Relaxed structures from a DFT study of the gas-phase reaction Hf(N(CH3)2)3Cp + HOSiH2OSiH2OH → Hf(OSiH2OSiH2OH)(N(CH3)2)2Cp + HN(CH3)2; second reactant: a molecular model of a pair of neighbouring silanols, surface modeled: silica

They can include metastable forms and fragments. Learned potentials proposed many of the starting structures.

A free molecule (11 C, 23 H, 1 Hf and 3 N atoms, singlet), relaxed in ωB97X-D3(BJ):
38
pbc="F F F"
Hf -0.136 0.179 0.183
C 2.054 -1.799 1.283
H 2.185 -1.937 2.376
H 1.293 -2.517 0.945
H 3.016 -2.07 0.803
N 1.656 -0.446 0.955
C 2.622 0.533 1.405
H 2.301 1.556 1.14
H 3.615 0.379 0.938
H 2.767 0.507 2.505
C 1.724 1.278 -2.136
H 2.489 0.979 -1.404
H 1.943 0.742 -3.082
H 1.856 2.361 -2.342
N 0.401 0.972 -1.642
C -0.636 1.311 -2.593
H -0.492 0.79 -3.561
H -1.628 1.011 -2.214
H -0.677 2.399 -2.809
C -2.337 -2.232 0.076
H -2.138 -3.256 0.452
H -3.028 -2.335 -0.785
H -2.868 -1.688 0.869
N -1.116 -1.557 -0.295
C -0.408 -2.292 -1.336
H -1.013 -2.384 -2.26
H -0.144 -3.316 -1.005
H 0.53 -1.782 -1.611
C -1.639 2.185 0.583
H -1.851 2.831 -0.269
C -0.529 2.308 1.462
H 0.244 3.076 1.406
C -0.613 1.272 2.426
H 0.095 1.087 3.233
C -1.757 0.493 2.128
H -2.086 -0.39 2.676
C -2.394 1.063 0.991
H -3.299 0.691 0.509

A free molecule (9 C, 22 H, 1 Hf, 2 N, 3 O and 2 Si atoms, singlet), relaxed in ωB97X-D3(BJ):
39
pbc="F F F"
Hf -0.543 -0.478 -0.272
C -0.107 2.522 -0.451
H -0.958 2.445 0.248
H 0.548 3.33 -0.072
H -0.501 2.852 -1.433
N 0.601 1.252 -0.535
C 1.738 1.319 -1.44
H 2.254 0.347 -1.472
H 2.47 2.082 -1.113
H 1.432 1.577 -2.474
C 1.76 -1.782 0.759
H 1.502 -0.897 1.366
H 1.746 -2.654 1.44
H 2.8 -1.631 0.413
N 0.839 -1.956 -0.362
C 1.168 -3.123 -1.146
H 2.188 -3.049 -1.572
H 1.137 -4.047 -0.536
H 0.467 -3.248 -1.982
C -2.021 -1.96 -1.683
H -1.943 -3.041 -1.561
C -2.875 -1.103 -0.949
H -3.559 -1.402 -0.155
C -2.648 0.227 -1.393
H -3.141 1.121 -1.01
C -1.665 0.185 -2.418
H -1.267 1.043 -2.959
C -1.274 -1.163 -2.592
H -0.521 -1.522 -3.294
O -1.169 -0.273 1.588
Si -1.252 0.266 3.112
H -0.525 -0.673 4.007
H -2.67 0.388 3.53
O -0.586 1.758 3.241
Si 0.934 2.357 3.073
H 1.658 2.262 4.363
H 0.771 3.776 2.667
O 1.8 1.503 1.986
H 1.41 1.386 1.081

The products' complex (11 C, 29 H, 1 Hf, 3 N, 3 O and 2 Si atoms, singlet), relaxed in ωB97X-D3(BJ):
49
pbc="F F F"
Hf -0.513 -0.039 -0.375
C 0.15 3.034 -0.455
H 0.97 3.754 -0.266
H -0.494 3.017 0.435
H -0.449 3.447 -1.292
N 0.666 1.704 -0.75
C 1.496 1.762 -1.946
H 1.883 0.766 -2.197
H 2.357 2.444 -1.807
H 0.929 2.134 -2.825
C 0.149 -2.009 2.187
H 0.464 -1.017 2.533
H 0.997 -2.494 1.689
H -0.141 -2.618 3.06
N -0.958 -1.887 1.221
C -1.305 -3.206 0.678
H -0.51 -3.52 -0.013
H -1.408 -3.964 1.474
H -2.25 -3.152 0.123
C 2.228 -1.154 -0.258
H 2.103 -0.487 0.61
H 2.6 -2.126 0.122
H 3.039 -0.712 -0.87
N 0.996 -1.302 -1.016
C 1.189 -2.22 -2.113
H 1.537 -3.213 -1.761
H 0.26 -2.379 -2.678
H 1.956 -1.854 -2.828
C -1.464 -0.255 -2.704
H -0.764 -0.41 -3.524
C -2.092 -1.265 -1.935
H -1.977 -2.338 -2.076
C -2.896 -0.63 -0.953
H -3.515 -1.124 -0.203
C -2.764 0.772 -1.117
H -3.229 1.536 -0.495
C -1.879 1.001 -2.199
H -1.558 1.974 -2.568
O -0.947 0.801 1.414
H -1.755 -1.502 1.72
Si -0.963 1.484 2.868
H -1.585 0.559 3.857
H -1.731 2.758 2.83
O 0.552 1.791 3.407
Si 1.897 2.476 2.751
H 2.983 2.354 3.75
H 1.582 3.907 2.487
O 2.387 1.716 1.401
H 1.776 1.685 0.605

The reactants' complex (11 C, 29 H, 1 Hf, 3 N, 3 O and 2 Si atoms, singlet), relaxed in ωB97X-D3(BJ):
49
pbc="F F F"
Hf 0.372 0.231 0.879
C 2.425 -1.955 1.82
H 2.663 -2.013 2.901
H 1.547 -2.593 1.638
H 3.281 -2.394 1.27
N 2.161 -0.595 1.402
C 3.266 0.297 1.693
H 3.018 1.336 1.416
H 4.177 0.024 1.125
H 3.53 0.295 2.77
C 2.202 1.28 -1.386
H 2.773 0.405 -1.045
H 2.267 1.309 -2.489
H 2.703 2.192 -1.003
N 0.81 1.191 -0.945
C 0.039 2.309 -1.483
H 0.18 2.396 -2.577
H -1.035 2.16 -1.305
H 0.342 3.279 -1.039
C -1.801 -2.2 1.188
H -1.363 -3.06 1.73
H -2.562 -2.606 0.494
H -2.323 -1.569 1.919
N -0.783 -1.446 0.479
C -0.155 -2.266 -0.559
H -0.85 -2.491 -1.389
H 0.207 -3.226 -0.146
H 0.712 -1.753 -1.007
C 0.257 2.336 2.221
H 1.002 3.107 2.022
C 0.378 1.274 3.153
H 1.24 1.072 3.789
C -0.806 0.498 3.086
H -1.011 -0.401 3.668
C -1.671 1.097 2.131
H -2.656 0.742 1.83
C -1.017 2.23 1.6
H -1.419 2.898 0.841
O 0.212 -0.417 -3.195
H 0.312 0.076 -2.346
Si -1.134 -0.254 -4.095
H -1.45 1.182 -4.332
H -0.887 -0.966 -5.367
O -2.453 -0.941 -3.396
Si -3.462 -0.524 -2.179
H -4.156 -1.77 -1.762
H -4.429 0.499 -2.641
O -2.653 0.149 -0.924
H -1.999 -0.423 -0.453
